Relaxed crystal structures

SmCo2P2 (I4/mmm), relaxed in r2SCAN:
{"group": "I4/mmm", "cell": {"a": 3.87, "c": 9.526}, "sites": [["Sm", "2a", 0, 0, 0], ["Co", "4d", 0, 0.5, 0.25], ["P", "4e", 0, 0, 0.3668]]}

SmCo2C2 (I4/mmm), relaxed in r2SCAN:
{"group": "I4/mmm", "cell": {"a": 3.33, "c": 10.322}, "sites": [["Sm", "2a", 0, 0, 0], ["Co", "4d", 0, 0.5, 0.25], ["C", "4e", 0, 0, 0.3461]]}

SmCo2N2 (I4/mmm), relaxed in r2SCAN:
{"group": "I4/mmm", "cell": {"a": 3.271, "c": 10.759}, "sites": [["Sm", "2a", 0, 0, 0], ["Co", "4d", 0, 0.5, 0.25], ["N", "4e", 0, 0, 0.3705]]}

SmCo2N2 (I4/mmm), no spin, relaxed in r2SCAN:
{"group": "I4/mmm", "cell": {"a": 3.278, "c": 10.26}, "sites": [["Sm", "2a", 0, 0, 0], ["Co", "4d", 0, 0.5, 0.25], ["N", "4e", 0, 0, 0.3579]]}

SmCo2N2 (I4/mmm), relaxed in PBEsol:
{"group": "I4/mmm", "cell": {"a": 3.268, "c": 10.125}, "sites": [["Sm", "2a", 0, 0, 0], ["Co", "4d", 0, 0.5, 0.25], ["N", "4e", 0, 0, 0.3579]]}

SmCo2O2 (C2/m), relaxed in r2SCAN:
{"group": "C2/m", "cell": {"a": 14.212, "b": 2.849, "c": 3.102, "beta": 101.75}, "sites": [["Sm", "2a", 0, 0, 0], ["Co", "4i", 0.201, 0, 0.7187], ["O", "4i", 0.4084, 0, 0.4143]]}

SmCo2Be2 (C2/m), relaxed in r2SCAN:
{"group": "C2/m", "cell": {"a": 9.561, "b": 3.933, "c": 4.038, "beta": 114.75}, "sites": [["Sm", "2a", 0, 0, 0], ["Co", "4i", 0.366, 0, 0.404], ["Be", "4i", 0.2516, 0, 0.7961]]}

SmCo2Be2 (I4/mmm), relaxed in r2SCAN:
{"group": "I4/mmm", "cell": {"a": 3.946, "c": 8.684}, "sites": [["Sm", "2a", 0, 0, 0], ["Co", "4d", 0, 0.5, 0.25], ["Be", "4e", 0, 0, 0.3441]]}
